Relaxed structures: P-3m1 Sb2Te(0001) on Pnma BiF3(100)

2 cells of Sb2Te(0001) on 1 of BiF3(100), with [11-20] along [001]; the film is strained by +1.2% and −4.4% in the plane and +2.7% along its normal. The learned potential PET-MAD placed the film on the substrate, for up to three pairs of terminations. DFT then relaxed up to 6 Å on each side of the interface, with the rest of the substrate held and the rest of the film rigid, and the same atoms of each slab alone.

The interface (12 Bi, 36 F, 12 Sb and 6 Te atoms), relaxed in r2SCAN+rVV10:
66
Lattice="4.3694 0 0 0 7.1461 0 0 0 51.2" pbc="T T F"
F 2.31 1.78 6.579
Bi 4.094 1.781 7.741
F 0.428 4.011 7.823
F 0.437 6.704 7.819
F 2.664 0.524 9.023
F 2.661 3.041 9.022
Bi 1.617 5.353 9.127
F 0.304 1.781 10.057
F 4.081 5.359 10.195
Bi 2.443 1.782 11.022
F 1.73 4.055 11.195
F 1.735 6.655 11.197
F 3.943 0.486 12.406
F 3.943 3.087 12.406
Bi 0.295 5.36 12.632
F 1.885 1.787 13.419
F 2.485 5.36 13.613
Bi 4.074 1.787 14.4
F 0.427 4.059 14.627
F 0.427 6.66 14.627
F 2.611 0.486 15.796
F 2.611 3.087 15.796
Bi 1.89 5.36 16.023
F 0.3 1.787 16.809
F 4.069 5.36 17.004
Bi 2.48 1.787 17.79
F 1.758 4.059 18.017
F 1.758 6.66 18.017
F 3.943 0.486 19.186
F 3.943 3.087 19.186
Bi 0.295 5.36 19.413
F 1.885 1.787 20.2
F 2.485 5.36 20.394
Bi 4.074 1.787 21.181
F 0.427 4.05 21.389
F 0.432 6.666 21.391
F 2.648 0.486 22.604
F 2.637 3.073 22.629
Bi 1.896 5.361 22.779
F 0.284 1.782 23.62
F 4.051 5.347 23.703
Bi 2.728 1.778 24.659
F 1.711 6.627 24.748
F 1.712 4.105 24.796
F 3.922 0.44 26.009
F 3.907 3.116 25.993
Bi 0.218 5.355 26.038
F 2.072 5.483 27.165
Sb 1.96 1.066 29
Sb 4.145 4.56 29.224
Sb 4.144 7.078 30.579
Sb 1.958 3.398 30.709
Sb 4.161 2.326 33.08
Sb 1.974 5.902 33.061
Sb 1.974 1.184 34.619
Sb 4.159 4.757 34.619
Te 1.974 3.491 37.285
Te 4.159 7.064 37.285
Sb 4.16 2.329 39.008
Sb 1.975 5.902 39.008
Te 1.974 1.225 40.967
Te 4.159 4.798 40.967
Sb 4.163 0.099 42.962
Sb 1.978 3.672 42.962
Te 4.161 2.527 44.666
Te 1.976 6.1 44.666

The strained slab of P-3m1 Sb2Te(0001) alone (12 Sb and 6 Te atoms), relaxed in r2SCAN+rVV10:
18
Lattice="4.3694 0 0 0 7.1461 0 0 0 28.8" pbc="T T F"
Sb 1.925 0.961 6.651
Sb 4.111 4.535 6.652
Sb 1.928 3.391 8.197
Sb 4.111 6.964 8.197
Sb 4.107 2.256 10.558
Sb 1.924 5.83 10.557
Sb 1.922 1.115 12.102
Sb 4.107 4.688 12.102
Te 1.922 3.422 14.768
Te 4.107 6.995 14.768
Sb 4.108 2.26 16.491
Sb 1.923 5.833 16.491
Te 1.922 1.157 18.45
Te 4.107 4.73 18.45
Sb 4.111 0.031 20.445
Sb 1.926 3.604 20.445
Te 4.109 2.458 22.149
Te 1.924 6.031 22.149

The interface (12 Bi, 36 F, 12 Sb and 6 Te atoms), relaxed in r2SCAN+rVV10:
66
Lattice="4.3694 0 0 0 7.1461 0 0 0 50.4" pbc="T T F"
F 2.811 0.297 6.584
F 2.796 3.282 6.577
Bi 1.998 5.362 7.054
F 0.526 1.797 7.659
F 4.034 5.356 7.798
Bi 2.783 1.791 8.305
F 1.818 4.114 8.818
F 1.814 6.609 8.818
F 3.972 0.442 10.039
F 3.977 3.136 10.04
Bi 0.252 5.361 10.353
F 1.942 1.787 11.122
F 2.495 5.36 11.264
Bi 4.074 1.787 12.038
F 0.427 4.059 12.265
F 0.427 6.66 12.265
F 2.611 0.486 13.434
F 2.611 3.087 13.434
Bi 1.89 5.36 13.661
F 0.3 1.787 14.447
F 4.069 5.36 14.642
Bi 2.48 1.787 15.428
F 1.758 4.059 15.655
F 1.758 6.66 15.655
F 3.943 0.486 16.824
F 3.943 3.087 16.824
Bi 0.295 5.36 17.051
F 1.885 1.787 17.838
F 2.485 5.36 18.032
Bi 4.074 1.787 18.819
F 0.427 4.059 19.046
F 0.427 6.66 19.046
F 2.611 0.486 20.214
F 2.611 3.087 20.214
Bi 1.89 5.36 20.441
F 0.311 1.788 21.215
F 4.119 5.362 21.371
Bi 2.457 1.786 22.127
F 1.778 4.021 22.429
F 1.769 6.7 22.428
F 3.968 0.523 23.646
F 3.972 3.043 23.642
Bi 0.547 5.358 24.073
F 1.799 1.8 24.63
F 2.646 5.359 24.768
Bi 4.176 1.785 25.433
F 0.561 3.909 25.853
F 0.592 6.821 25.862
Sb 3.48 5.458 28.268
Sb 1.397 1.916 28.454
Sb 3.568 0.679 29.92
Sb 1.303 4.384 29.892
Sb 3.517 3.195 32.282
Sb 1.338 6.769 32.295
Sb 1.336 2.051 33.834
Sb 3.521 5.625 33.834
Te 3.52 0.785 36.5
Te 1.336 4.359 36.5
Sb 3.521 3.196 38.224
Sb 1.337 6.769 38.224
Te 1.336 2.093 40.182
Te 3.521 5.666 40.182
Sb 3.524 0.967 42.177
Sb 1.34 4.54 42.177
Te 3.522 3.395 43.881
Te 1.338 6.968 43.881

The interface (12 Bi, 36 F, 12 Sb and 6 Te atoms), relaxed in r2SCAN+rVV10:
66
Lattice="4.3694 0 0 0 7.1461 0 0 0 50.4" pbc="T T F"
F 2.811 0.297 6.51
F 2.796 3.282 6.503
Bi 1.998 5.362 6.98
F 0.526 1.797 7.585
F 4.034 5.356 7.724
Bi 2.783 1.791 8.231
F 1.818 4.114 8.744
F 1.814 6.609 8.744
F 3.972 0.442 9.965
F 3.977 3.136 9.966
Bi 0.252 5.361 10.279
F 1.942 1.787 11.048
F 2.495 5.36 11.19
Bi 4.074 1.787 11.964
F 0.427 4.059 12.191
F 0.427 6.66 12.191
F 2.611 0.486 13.36
F 2.611 3.087 13.36
Bi 1.89 5.36 13.587
F 0.3 1.787 14.373
F 4.069 5.36 14.568
Bi 2.48 1.787 15.354
F 1.758 4.059 15.581
F 1.758 6.66 15.581
F 3.943 0.486 16.75
F 3.943 3.087 16.75
Bi 0.295 5.36 16.977
F 1.885 1.787 17.764
F 2.485 5.36 17.958
Bi 4.074 1.787 18.745
F 0.427 4.059 18.971
F 0.427 6.66 18.971
F 2.611 0.486 20.14
F 2.611 3.087 20.14
Bi 1.89 5.36 20.367
F 0.311 1.789 21.14
F 4.116 5.36 21.29
Bi 2.451 1.787 22.053
F 1.773 4.018 22.356
F 1.772 6.701 22.356
F 3.967 0.531 23.577
F 3.967 3.04 23.577
Bi 0.557 5.359 24.024
F 1.803 1.786 24.576
F 2.653 5.357 24.712
Bi 4.161 1.786 25.359
F 0.578 3.896 25.783
F 0.58 6.821 25.785
Te 3.555 5.355 28.348
Te 1.454 1.765 28.407
Sb 1.415 4.219 30.042
Sb 3.616 0.567 30.126
Te 3.571 3.092 32.095
Te 1.414 6.657 32.053
Sb 1.401 1.992 34.068
Sb 3.586 5.565 34.068
Te 3.587 0.831 35.792
Te 1.403 4.404 35.792
Sb 3.584 3.14 38.453
Sb 1.4 6.714 38.453
Sb 1.401 2.003 39.997
Sb 3.586 5.576 39.997
Sb 3.588 0.873 42.351
Sb 1.404 4.446 42.351
Sb 3.587 3.304 43.897
Sb 1.402 6.878 43.897

The strained slab of P-3m1 Sb2Te(0001) alone (12 Sb and 6 Te atoms), relaxed in r2SCAN+rVV10:
18
Lattice="4.3694 0 0 0 7.1461 0 0 0 28.8" pbc="T T F"
Te 1.379 1.759 6.636
Te 3.564 5.332 6.636
Sb 3.563 0.61 8.34
Sb 1.379 4.184 8.34
Te 3.563 3.067 10.325
Te 1.378 6.641 10.325
Sb 1.376 1.96 12.317
Sb 3.561 5.533 12.317
Te 3.563 0.8 14.04
Te 1.378 4.373 14.04
Sb 3.56 3.109 16.701
Sb 1.375 6.682 16.701
Sb 1.376 1.971 18.245
Sb 3.561 5.544 18.245
Sb 3.564 0.842 20.599
Sb 1.379 4.415 20.599
Sb 3.562 3.273 22.146
Sb 1.378 6.846 22.146
